Relaxed structures: Cm ScAl3N4(010) [wurtzite (11-20)] on P63/mmc MoSe2(0001)

1 cell of ScAl3N4(010) on 6 of MoSe2(0001), with [001] along [1-100]; the film is strained by +2.5% and −1.8% in the plane and −0.1% along its normal. The learned potential PET-MAD placed the film on the substrate, for up to three pairs of terminations. DFT then relaxed up to 6 Å on each side of the interface, with the rest of the substrate held and the rest of the film rigid, and the same atoms of each slab alone.

The interface (36 Al, 24 Mo, 48 N, 12 Sc and 48 Se atoms), relaxed in r2SCAN+rVV10:
168
Lattice="0 5.733 0 -9.9299 0 0 0 0 57.6" pbc="T T F"
Se -8.27 0.955 7.002
Se -4.96 0.955 7.002
Se -1.65 0.955 7.002
Se -9.925 3.822 7.002
Se -6.615 3.822 7.002
Se -3.305 3.822 7.002
Mo -9.927 1.91 8.656
Mo -6.617 1.91 8.656
Mo -3.307 1.91 8.656
Mo -8.272 4.777 8.656
Mo -4.962 4.777 8.656
Mo -1.652 4.777 8.656
Se -8.273 0.954 10.305
Se -4.963 0.954 10.305
Se -1.653 0.954 10.305
Se -9.928 3.821 10.305
Se -6.617 3.821 10.305
Se -3.308 3.821 10.305
Se -6.62 1.911 13.59
Se -3.31 1.911 13.59
Se 0 1.911 13.59
Se -8.275 4.777 13.59
Se -4.965 4.777 13.59
Se -1.655 4.777 13.59
Mo -8.275 0.956 15.249
Mo -4.965 0.956 15.249
Mo -1.655 0.956 15.249
Mo -6.62 3.822 15.249
Mo -3.31 3.822 15.249
Mo 0 3.822 15.249
Se -6.62 1.911 16.909
Se -3.31 1.911 16.909
Se 0 1.911 16.909
Se -8.275 4.777 16.909
Se -4.965 4.777 16.909
Se -1.655 4.777 16.909
Se -8.275 0.956 20.153
Se -4.965 0.956 20.153
Se -1.655 0.956 20.153
Se -6.62 3.822 20.153
Se -3.31 3.822 20.153
Se 0 3.822 20.153
Mo -6.62 1.911 21.812
Mo -3.31 1.911 21.812
Mo 0 1.911 21.812
Mo -8.275 4.777 21.812
Mo -4.965 4.777 21.812
Mo -1.655 4.777 21.812
Se -8.275 0.956 23.471
Se -4.965 0.956 23.471
Se -1.655 0.956 23.471
Se -6.62 3.822 23.471
Se -3.31 3.822 23.471
Se 0 3.822 23.471
Se -0.023 1.902 26.648
Se -6.588 1.921 26.71
Se -3.338 1.927 26.747
Se -8.255 4.759 26.67
Se -1.696 4.773 26.702
Se -4.958 4.787 26.764
Mo -8.287 0.96 28.294
Mo -1.653 0.959 28.347
Mo -0.008 3.813 28.304
Mo -4.974 0.963 28.419
Mo -6.627 3.818 28.389
Mo -3.309 3.824 28.422
Se -9.915 1.907 29.964
Se -6.683 1.9 30.027
Se -8.315 4.805 29.964
Se -1.61 4.791 30.016
Se -3.285 1.901 30.071
Se -4.983 4.777 30.079
Sc -9.73 4.43 32.608
N -5.382 2.542 32.701
N -0.29 2.519 33.025
N -7.804 4.314 33.046
N -2.81 4.259 33.009
Al -7.138 2.66 33.132
Al -4.611 4.134 33.052
Al -2.068 2.619 33.239
Sc -4.795 1.427 34.303
N -0.354 5.468 34.291
Al -9.623 1.468 34.434
Al -2.212 5.335 34.432
N -7.667 1.436 34.467
N -2.726 1.445 34.503
N -5.269 5.151 34.455
Al -7.17 5.265 34.481
Sc -9.744 4.311 35.918
N -5.298 2.526 35.965
Al -4.643 4.273 36.045
N -0.249 2.271 36.076
Al -2.148 2.359 36.109
Al -7.176 2.453 36.075
N -7.665 4.317 36.08
N -2.675 4.28 36.05
Al -9.6 1.389 37.634
N -7.636 1.4 37.633
Sc -4.768 1.43 37.6
N -5.202 5.129 37.633
Al -7.109 5.219 37.645
Al -2.193 5.28 37.642
N -0.317 5.373 37.59
N -2.687 1.419 37.658
Al -2.127 2.347 39.225
N -0.218 2.263 39.225
Al -7.173 2.409 39.225
N -5.308 2.515 39.225
Sc -9.702 4.292 39.225
N -7.62 4.296 39.225
Al -4.647 4.251 39.225
N -2.685 4.255 39.224
Al -9.612 1.385 40.824
N -7.65 1.388 40.823
Sc -4.737 1.425 40.824
N -2.655 1.429 40.824
N -5.183 5.129 40.824
Al -7.092 5.213 40.824
Al -2.208 5.276 40.824
N -0.343 5.381 40.824
Al -2.127 2.347 42.422
N -0.218 2.263 42.423
Al -7.173 2.409 42.423
N -5.308 2.515 42.423
Sc -9.702 4.292 42.423
N -7.62 4.296 42.423
Al -4.647 4.251 42.423
N -2.685 4.255 42.422
Al -9.612 1.385 44.022
N -7.65 1.388 44.021
Sc -4.737 1.425 44.022
N -2.655 1.429 44.022
N -5.183 5.129 44.022
Al -7.092 5.213 44.021
Al -2.208 5.276 44.022
N -0.343 5.381 44.022
Al -2.127 2.347 45.62
N -0.218 2.263 45.621
Al -7.173 2.409 45.621
N -5.308 2.515 45.621
Sc -9.702 4.292 45.621
N -7.62 4.296 45.621
Al -4.647 4.251 45.621
N -2.685 4.255 45.62
Al -9.619 1.391 47.202
N -7.648 1.404 47.204
N -2.674 1.441 47.184
N -5.196 5.138 47.2
Al -7.103 5.226 47.162
Al -2.203 5.296 47.177
Sc -4.752 1.446 47.271
N -0.324 5.37 47.268
N -0.291 2.256 48.806
Al -7.163 2.444 48.807
Al -2.204 2.384 48.809
N -7.674 4.291 48.756
Al -4.644 4.313 48.837
N -2.685 4.298 48.797
N -5.298 2.557 48.922
Sc -9.761 4.279 48.947
Al -7.003 5.442 50.025
Al -2.158 5.542 50.135
Al -9.524 1.21 50.157
N -7.716 1.368 50.257
N -2.853 1.455 50.261
N -5.237 5.294 50.305
N -0.409 5.396 50.536
Sc -4.794 1.504 50.61

The strained slab of Cm ScAl3N4(010) [wurtzite (11-20)] alone (36 Al, 48 N and 12 Sc atoms), relaxed in r2SCAN+rVV10:
96
Lattice="0 5.733 0 -9.9299 0 0 0 0 32" pbc="T T F"
Sc -9.758 4.407 7.006
N -5.394 2.551 7.073
N -0.284 2.473 7.354
N -7.833 4.333 7.385
N -2.777 4.252 7.377
Al -7.141 2.685 7.495
Al -4.58 4.101 7.458
Al -2.051 2.604 7.62
Sc -4.811 1.421 8.663
N -0.354 5.45 8.688
N -7.664 1.443 8.834
Al -9.618 1.459 8.796
N -5.269 5.141 8.827
Al -7.178 5.266 8.831
Al -2.214 5.328 8.818
N -2.732 1.439 8.88
N -5.296 2.521 10.34
Sc -9.738 4.307 10.308
N -0.253 2.268 10.44
Al -7.175 2.45 10.443
N -7.66 4.318 10.444
Al -4.653 4.271 10.424
N -2.684 4.277 10.431
Al -2.155 2.357 10.483
Al -9.604 1.392 12.004
N -7.64 1.402 12.007
Sc -4.77 1.43 11.974
N -2.689 1.419 12.036
N -5.207 5.13 12.011
Al -7.112 5.22 12.015
Al -2.198 5.28 12.018
N -0.321 5.376 11.971
Al -2.131 2.349 13.6
N -0.222 2.265 13.601
Al -7.177 2.411 13.6
N -5.312 2.517 13.6
Sc -9.707 4.294 13.6
N -7.624 4.298 13.6
Al -4.651 4.253 13.6
N -2.689 4.257 13.6
Al -9.616 1.387 15.199
N -7.654 1.39 15.198
Sc -4.742 1.427 15.199
N -2.659 1.431 15.199
N -5.187 5.131 15.199
Al -7.096 5.215 15.199
Al -2.212 5.278 15.199
N -0.347 5.383 15.199
Al -2.131 2.349 16.797
N -0.222 2.265 16.798
Al -7.177 2.411 16.798
N -5.312 2.517 16.798
Sc -9.707 4.294 16.798
N -7.624 4.298 16.798
Al -4.651 4.253 16.798
N -2.689 4.257 16.797
Al -9.616 1.387 18.397
N -7.654 1.39 18.396
Sc -4.742 1.427 18.397
N -2.659 1.431 18.397
N -5.187 5.131 18.397
Al -7.096 5.215 18.396
Al -2.212 5.278 18.397
N -0.347 5.383 18.397
Al -2.131 2.349 19.995
N -0.222 2.265 19.996
Al -7.177 2.411 19.996
N -5.312 2.517 19.996
Sc -9.707 4.294 19.996
N -7.624 4.298 19.996
Al -4.651 4.253 19.996
N -2.689 4.257 19.995
Al -7.107 5.228 21.537
Al -9.623 1.393 21.577
N -7.652 1.406 21.579
Sc -4.756 1.448 21.646
N -2.679 1.443 21.559
N -5.2 5.14 21.575
Al -2.207 5.298 21.552
N -0.328 5.372 21.643
N -7.678 4.293 23.131
N -0.295 2.257 23.181
Al -7.167 2.446 23.182
Al -2.208 2.386 23.184
Al -4.648 4.315 23.212
N -2.689 4.3 23.172
N -5.302 2.559 23.297
Sc -9.765 4.281 23.322
Al -7.007 5.444 24.4
Al -9.529 1.212 24.532
Al -2.162 5.544 24.51
N -7.721 1.37 24.632
N -2.857 1.457 24.636
N -5.242 5.296 24.68
N -0.413 5.398 24.911
Sc -4.798 1.506 24.985
